Relaxed structures: P21/m NbSe3(001) on Fm-3m Cu(100)

3 cells of NbSe3(001) on 16 of Cu(100), with [010] along [011]; the film is strained by +0.1% and −3.7% in the plane and +2.0% along its normal. The learned potential PET-MAD placed the film on the substrate, for up to three pairs of terminations. DFT then relaxed up to 6 Å on each side of the interface, with the rest of the substrate held and the rest of the film rigid, and the same atoms of each slab alone.

The interface (112 Cu, 18 Nb and 54 Se atoms), relaxed in r2SCAN+rVV10:
184
Lattice="10.0957 0 0 0 10.0957 0 0 0 38.4" pbc="T T F"
Cu 0 2.523 6.5
Cu 2.524 2.523 6.5
Cu 5.048 2.523 6.5
Cu 7.572 2.523 6.5
Cu 0 5.047 6.5
Cu 2.524 5.047 6.5
Cu 5.048 5.047 6.5
Cu 7.572 5.047 6.5
Cu 0 7.571 6.5
Cu 2.524 7.571 6.5
Cu 5.048 7.571 6.5
Cu 7.572 7.571 6.5
Cu 0 10.095 6.5
Cu 2.524 10.095 6.5
Cu 5.048 10.095 6.5
Cu 7.572 10.095 6.5
Cu 1.261 1.261 8.218
Cu 3.785 1.261 8.218
Cu 6.309 1.261 8.218
Cu 8.833 1.261 8.218
Cu 1.261 3.784 8.218
Cu 3.785 3.784 8.218
Cu 6.309 3.784 8.218
Cu 8.833 3.784 8.218
Cu 1.261 6.308 8.218
Cu 3.785 6.308 8.218
Cu 6.309 6.308 8.218
Cu 8.833 6.308 8.218
Cu 1.261 8.832 8.218
Cu 3.785 8.832 8.218
Cu 6.309 8.832 8.218
Cu 8.833 8.832 8.218
Cu 0.001 0.001 9.996
Cu 2.525 0.001 9.996
Cu 5.048 0.001 9.996
Cu 7.572 0.001 9.996
Cu 0.001 2.525 9.996
Cu 2.525 2.525 9.996
Cu 5.048 2.525 9.996
Cu 7.572 2.525 9.996
Cu 0.001 5.049 9.996
Cu 2.525 5.049 9.996
Cu 5.048 5.049 9.996
Cu 7.572 5.049 9.996
Cu 0.001 7.573 9.996
Cu 2.525 7.573 9.996
Cu 5.048 7.573 9.996
Cu 7.572 7.573 9.996
Cu 1.262 1.262 11.75
Cu 3.786 1.262 11.75
Cu 6.31 1.262 11.75
Cu 8.834 1.262 11.75
Cu 1.262 3.786 11.75
Cu 3.786 3.786 11.75
Cu 6.31 3.786 11.75
Cu 8.834 3.786 11.75
Cu 1.262 6.31 11.75
Cu 3.786 6.31 11.75
Cu 6.31 6.31 11.75
Cu 8.834 6.31 11.75
Cu 1.262 8.834 11.75
Cu 3.786 8.834 11.75
Cu 6.31 8.834 11.75
Cu 8.834 8.834 11.75
Cu 0.001 2.509 13.516
Cu 2.536 2.516 13.519
Cu 5.047 2.526 13.514
Cu 7.56 2.515 13.52
Cu -0.001 5.036 13.508
Cu 2.522 5.046 13.515
Cu 7.573 5.044 13.514
Cu 5.048 5.057 13.517
Cu -0.001 7.556 13.515
Cu 2.522 7.575 13.516
Cu 5.048 7.59 13.518
Cu 7.572 7.572 13.516
Cu 0.001 10.079 13.513
Cu 2.535 10.089 13.521
Cu 5.047 10.094 13.521
Cu 7.56 10.088 13.52
Cu 1.275 1.236 15.289
Cu 8.823 1.233 15.287
Cu 3.811 1.269 15.325
Cu 6.281 1.266 15.323
Cu 1.268 3.758 15.284
Cu 3.798 3.784 15.301
Cu 6.295 3.783 15.3
Cu 8.828 3.754 15.285
Cu 1.253 6.28 15.305
Cu 3.778 6.337 15.289
Cu 6.316 6.332 15.292
Cu 8.838 6.274 15.307
Cu 1.268 8.81 15.297
Cu 8.828 8.807 15.293
Cu 3.796 8.857 15.339
Cu 6.297 8.852 15.334
Cu 0.002 5.003 17.035
Cu 7.54 5.05 17.036
Cu 2.55 5.063 17.034
Cu 5.042 5.146 17.038
Cu 10.094 10.026 17.023
Cu 10.093 2.415 17.068
Cu 2.481 2.469 17.065
Cu 7.608 2.457 17.061
Cu 10.091 7.532 17.065
Cu 2.499 7.558 17.06
Cu 5.049 7.61 17.058
Cu 7.594 7.552 17.062
Cu 2.502 10.07 17.076
Cu 7.591 10.059 17.062
Cu 5.053 0.058 17.214
Cu 5.057 2.581 17.17
Se 3.437 3.61 18.926
Se 6.785 3.615 18.963
Se 0.06 3.658 19.074
Se 3.424 0.051 19.293
Se 6.795 0.053 19.307
Se 0.059 0.066 19.356
Se 1.758 7.179 19.385
Se 5.107 7.191 19.424
Se 8.464 7.174 19.369
Nb 1.75 1.948 20.114
Nb 5.107 1.937 20.108
Nb 8.468 1.95 20.122
Nb 0.059 8.095 21.218
Nb 3.426 8.083 21.238
Nb 6.795 8.085 21.234
Se 1.743 6.115 21.737
Se 8.475 6.115 21.73
Se 5.11 6.107 21.77
Se 0.062 2.827 21.894
Se 3.425 2.833 21.866
Se 6.787 2.834 21.874
Se 1.746 9.965 22.032
Se 5.109 9.967 22.027
Se 8.472 9.965 22.035
Se 0.063 8.081 24.005
Se 3.428 8.081 24.005
Se 6.793 8.081 24.005
Se 1.745 5.194 24.334
Se 5.11 5.194 24.334
Se 8.476 5.194 24.334
Se 0.058 1.813 24.379
Se 3.424 1.813 24.379
Se 6.789 1.813 24.379
Nb 1.743 9.923 24.798
Nb 5.108 9.923 24.798
Nb 8.473 9.923 24.798
Nb 0.063 6.057 26.111
Nb 3.428 6.057 26.111
Nb 6.794 6.057 26.111
Se 0.063 0.75 26.584
Se 3.428 0.75 26.584
Se 6.793 0.75 26.584
Se 1.746 7.984 26.749
Se 5.111 7.984 26.749
Se 8.477 7.984 26.749
Se 1.745 4.373 27.217
Se 5.111 4.373 27.217
Se 8.476 4.373 27.217
Se 0.065 6.317 29.04
Se 3.431 6.317 29.04
Se 6.796 6.317 29.04
Se 1.745 9.294 29.306
Se 5.11 9.294 29.306
Se 8.476 9.294 29.306
Se 0.064 2.579 29.538
Se 3.429 2.579 29.538
Se 6.794 2.579 29.538
Nb 1.747 4.562 29.96
Nb 5.113 4.562 29.96
Nb 8.478 4.562 29.96
Nb 0.058 8.12 30.95
Nb 3.423 8.12 30.95
Nb 6.788 8.12 30.95
Se 0.065 3.495 31.688
Se 3.43 3.495 31.688
Se 6.795 3.495 31.688
Se 1.738 9.948 31.715
Se 5.104 9.948 31.715
Se 8.469 9.948 31.715
Se 1.745 6.439 32.018
Se 5.11 6.439 32.018
Se 8.476 6.439 32.018

The strained slab of P21/m NbSe3(001) alone (18 Nb and 54 Se atoms), relaxed in r2SCAN+rVV10:
72
Lattice="10.0957 0 0 0 10.0957 0 0 0 26.88" pbc="T T F"
Se 0.057 3.201 6.81
Se 3.422 3.2 6.81
Se 6.787 3.2 6.809
Se 0.056 0.002 7.416
Se 3.422 0.002 7.416
Se 6.787 0.001 7.416
Se 1.74 7.218 7.555
Se 5.106 7.215 7.554
Se 8.47 7.214 7.554
Nb 1.739 1.884 8.204
Nb 5.104 1.884 8.203
Nb 8.469 1.884 8.204
Nb 0.055 8.131 9.339
Nb 3.424 8.131 9.338
Nb 6.788 8.131 9.339
Se 1.74 6.133 9.707
Se 5.105 6.132 9.707
Se 8.47 6.131 9.707
Se 0.055 2.805 9.977
Se 3.421 2.804 9.977
Se 6.785 2.805 9.977
Se 1.739 9.965 10.187
Se 5.105 9.966 10.187
Se 8.47 9.966 10.187
Se 0.058 8.032 12.113
Se 3.423 8.032 12.113
Se 6.789 8.032 12.113
Se 1.74 5.145 12.442
Se 5.106 5.145 12.442
Se 8.471 5.145 12.442
Se 0.054 1.764 12.487
Se 3.419 1.764 12.487
Se 6.784 1.764 12.487
Nb 1.738 9.874 12.907
Nb 5.104 9.874 12.907
Nb 8.469 9.874 12.907
Nb 0.059 6.008 14.22
Nb 3.424 6.008 14.22
Nb 6.789 6.008 14.22
Se 0.059 0.7 14.693
Se 3.424 0.7 14.693
Se 6.789 0.7 14.693
Se 1.742 7.934 14.858
Se 5.107 7.934 14.858
Se 8.472 7.934 14.858
Se 1.741 4.324 15.326
Se 5.106 4.324 15.326
Se 8.471 4.324 15.326
Se 0.061 6.268 17.149
Se 3.426 6.268 17.149
Se 6.791 6.268 17.149
Se 1.741 9.245 17.415
Se 5.106 9.245 17.415
Se 8.471 9.245 17.415
Se 0.059 2.53 17.647
Se 3.424 2.53 17.647
Se 6.79 2.53 17.647
Nb 1.743 4.513 18.069
Nb 5.108 4.513 18.069
Nb 8.473 4.513 18.069
Nb 0.053 8.07 19.059
Nb 3.418 8.07 19.059
Nb 6.784 8.07 19.059
Se 0.06 3.446 19.796
Se 3.425 3.446 19.796
Se 6.791 3.446 19.796
Se 1.734 9.899 19.824
Se 5.099 9.899 19.824
Se 8.464 9.899 19.824
Se 1.741 6.39 20.127
Se 5.106 6.39 20.127
Se 8.471 6.39 20.127

The interface (112 Cu, 18 Nb and 54 Se atoms), relaxed in r2SCAN+rVV10:
184
Lattice="10.0957 0 0 0 10.0957 0 0 0 40.32" pbc="T T F"
Cu 0 2.523 7.193
Cu 2.524 2.523 7.193
Cu 5.048 2.523 7.193
Cu 7.572 2.523 7.193
Cu 0 5.047 7.193
Cu 2.524 5.047 7.193
Cu 5.048 5.047 7.193
Cu 7.572 5.047 7.193
Cu 0 7.571 7.193
Cu 2.524 7.571 7.193
Cu 5.048 7.571 7.193
Cu 7.572 7.571 7.193
Cu 0 10.095 7.193
Cu 2.524 10.095 7.193
Cu 5.048 10.095 7.193
Cu 7.572 10.095 7.193
Cu 1.261 1.261 8.911
Cu 3.785 1.261 8.911
Cu 6.309 1.261 8.911
Cu 8.833 1.261 8.911
Cu 1.261 3.784 8.911
Cu 3.785 3.784 8.911
Cu 6.309 3.784 8.911
Cu 8.833 3.784 8.911
Cu 1.261 6.308 8.911
Cu 3.785 6.308 8.911
Cu 6.309 6.308 8.911
Cu 8.833 6.308 8.911
Cu 1.261 8.832 8.911
Cu 3.785 8.832 8.911
Cu 6.309 8.832 8.911
Cu 8.833 8.832 8.911
Cu 0.001 0.001 10.689
Cu 2.525 0.001 10.689
Cu 5.048 0.001 10.689
Cu 7.572 0.001 10.689
Cu 0.001 2.525 10.689
Cu 2.525 2.525 10.689
Cu 5.048 2.525 10.689
Cu 7.572 2.525 10.689
Cu 0.001 5.049 10.689
Cu 2.525 5.049 10.689
Cu 5.048 5.049 10.689
Cu 7.572 5.049 10.689
Cu 0.001 7.573 10.689
Cu 2.525 7.573 10.689
Cu 5.048 7.573 10.689
Cu 7.572 7.573 10.689
Cu 1.262 1.262 12.443
Cu 3.786 1.262 12.443
Cu 6.31 1.262 12.443
Cu 8.834 1.262 12.443
Cu 1.262 3.786 12.443
Cu 3.786 3.786 12.443
Cu 6.31 3.786 12.443
Cu 8.834 3.786 12.443
Cu 1.262 6.31 12.443
Cu 3.786 6.31 12.443
Cu 6.31 6.31 12.443
Cu 8.834 6.31 12.443
Cu 1.262 8.834 12.443
Cu 3.786 8.834 12.443
Cu 6.31 8.834 12.443
Cu 8.834 8.834 12.443
Cu 2.522 0.005 14.215
Cu 5.051 0.003 14.211
Cu 7.566 0.002 14.204
Cu 10.085 0.005 14.214
Cu 0.01 2.513 14.227
Cu 2.519 2.507 14.226
Cu 5.034 2.518 14.222
Cu 7.573 2.52 14.213
Cu 0.003 5.036 14.201
Cu 2.522 5.03 14.196
Cu 5.042 5.038 14.201
Cu 7.572 5.046 14.195
Cu 2.52 7.568 14.209
Cu 5.045 7.574 14.211
Cu 7.569 7.582 14.206
Cu 10.092 7.573 14.21
Cu 3.772 1.246 16.039
Cu 6.304 1.259 15.999
Cu 8.826 1.252 16.013
Cu 1.282 3.77 16.022
Cu 3.754 3.771 16.012
Cu 6.303 3.788 15.972
Cu 8.846 3.785 15.979
Cu 1.262 6.268 15.971
Cu 3.775 6.275 15.97
Cu 6.313 6.312 15.963
Cu 8.823 6.309 15.966
Cu 1.243 8.838 15.975
Cu 3.796 8.839 15.982
Cu 6.315 8.846 16.009
Cu 8.802 8.846 16.007
Cu 1.261 1.246 16.05
Cu 5.083 2.542 17.748
Cu 5.072 5.018 17.72
Cu 7.567 5.035 17.699
Cu 2.511 7.531 17.666
Cu 5.02 7.521 17.706
Cu 10.092 7.53 17.684
Cu 5.04 0.02 17.799
Cu 7.551 0.062 17.811
Cu 10.034 2.541 17.766
Cu 7.556 2.564 17.755
Cu 10.061 5.026 17.762
Cu 7.57 7.555 17.804
Cu 2.514 10.032 17.787
Cu 10.07 10.077 17.798
Cu 2.548 2.513 17.869
Cu 2.545 5.025 17.882
Se 6.082 8.564 19.585
Se 9.448 8.539 19.74
Se 1.033 1.901 19.781
Se 2.696 8.546 19.814
Se 4.362 1.891 19.913
Se 1.02 5.532 19.857
Se 4.378 5.535 19.911
Se 7.748 1.872 20.029
Se 7.744 5.532 19.966
Nb 2.685 3.699 20.77
Nb 6.038 3.717 20.792
Nb 9.464 3.708 20.769
Nb 1.01 7.721 21.703
Nb 4.395 7.717 21.689
Nb 7.744 7.717 21.681
Se 2.701 9.546 22.406
Se 6.062 9.533 22.377
Se 9.425 9.543 22.401
Se 1.009 2.794 22.506
Se 4.382 2.806 22.533
Se 7.747 2.83 22.533
Se 2.699 5.88 22.597
Se 6.061 5.888 22.618
Se 9.432 5.883 22.609
Se 1.013 7.836 24.524
Se 4.378 7.836 24.524
Se 7.744 7.836 24.524
Se 1.015 4.234 24.998
Se 4.38 4.234 24.998
Se 7.746 4.234 24.998
Se 2.698 1.369 25.157
Se 6.063 1.369 25.157
Se 9.428 1.369 25.157
Nb 2.697 6.162 25.638
Nb 6.062 6.162 25.638
Nb 9.427 6.162 25.638
Nb 1.015 2.294 26.944
Nb 4.38 2.294 26.944
Nb 7.746 2.294 26.944
Se 2.698 0.31 27.36
Se 6.064 0.31 27.36
Se 9.429 0.31 27.36
Se 1.015 7.019 27.419
Se 4.38 7.019 27.419
Se 7.745 7.019 27.419
Se 2.698 4.134 27.741
Se 6.063 4.134 27.741
Se 9.428 4.134 27.741
Se 1.02 2.204 29.674
Se 4.385 2.204 29.674
Se 7.75 2.204 29.674
Se 2.7 9.32 29.898
Se 6.065 9.32 29.898
Se 9.43 9.32 29.898
Se 1.016 6.033 30.146
Se 4.381 6.033 30.146
Se 7.747 6.033 30.146
Nb 2.698 4.031 30.502
Nb 6.064 4.031 30.502
Nb 9.429 4.031 30.502
Nb 1.02 0.143 31.653
Nb 4.385 0.143 31.653
Nb 7.75 0.143 31.653
Se 1.017 4.946 32.293
Se 4.382 4.946 32.293
Se 7.747 4.946 32.293
Se 2.701 2.052 32.425
Se 6.067 2.052 32.425
Se 9.432 2.052 32.425
Se 2.694 9.002 33.12
Se 6.059 9.002 33.12
Se 9.424 9.002 33.12

The strained slab of P21/m NbSe3(001) alone (18 Nb and 54 Se atoms), relaxed in r2SCAN+rVV10:
72
Lattice="10.0957 0 0 0 10.0957 0 0 0 28" pbc="T T F"
Se 0.933 2.909 6.736
Se 4.414 2.912 6.733
Se 7.721 2.118 7.789
Se 1.015 5.861 7.841
Se 4.331 5.861 7.841
Se 7.721 5.681 7.867
Se 6.038 8.68 8.103
Se 9.404 8.678 8.104
Se 2.673 8.766 8.114
Nb 2.674 3.88 8.369
Nb 5.864 3.89 8.546
Nb 9.578 3.89 8.547
Nb 7.719 7.609 9.825
Nb 1.011 7.671 9.842
Nb 4.336 7.67 9.842
Se 1.036 2.815 10.136
Se 4.311 2.814 10.136
Se 7.721 2.755 10.071
Se 6.055 9.62 10.241
Se 9.386 9.618 10.241
Se 2.673 9.684 10.257
Se 2.673 5.82 10.586
Se 6.012 5.819 10.648
Se 9.429 5.82 10.647
Se 0.989 7.884 12.569
Se 4.354 7.884 12.569
Se 7.72 7.884 12.569
Se 0.991 4.282 13.043
Se 4.356 4.282 13.043
Se 7.721 4.282 13.043
Se 2.674 1.417 13.202
Se 6.039 1.417 13.202
Se 9.404 1.417 13.202
Nb 2.672 6.21 13.683
Nb 6.038 6.21 13.683
Nb 9.403 6.21 13.683
Nb 0.991 2.342 14.988
Nb 4.356 2.342 14.988
Nb 7.721 2.342 14.988
Se 2.674 0.359 15.405
Se 6.039 0.359 15.405
Se 9.405 0.359 15.405
Se 0.991 7.068 15.464
Se 4.356 7.068 15.464
Se 7.721 7.068 15.464
Se 2.674 4.182 15.786
Se 6.039 4.182 15.786
Se 9.404 4.182 15.786
Se 0.995 2.252 17.718
Se 4.36 2.252 17.718
Se 7.726 2.252 17.718
Se 2.675 9.368 17.943
Se 6.041 9.368 17.943
Se 9.406 9.368 17.943
Se 0.992 6.081 18.191
Se 4.357 6.081 18.191
Se 7.722 6.081 18.191
Nb 2.674 4.08 18.546
Nb 6.039 4.08 18.546
Nb 9.405 4.08 18.546
Nb 0.996 0.191 19.697
Nb 4.361 0.191 19.697
Nb 7.726 0.191 19.697
Se 0.992 4.994 20.337
Se 4.358 4.994 20.337
Se 7.723 4.994 20.337
Se 2.677 2.1 20.469
Se 6.042 2.1 20.469
Se 9.408 2.1 20.469
Se 2.669 9.05 21.165
Se 6.035 9.05 21.165
Se 9.4 9.05 21.165
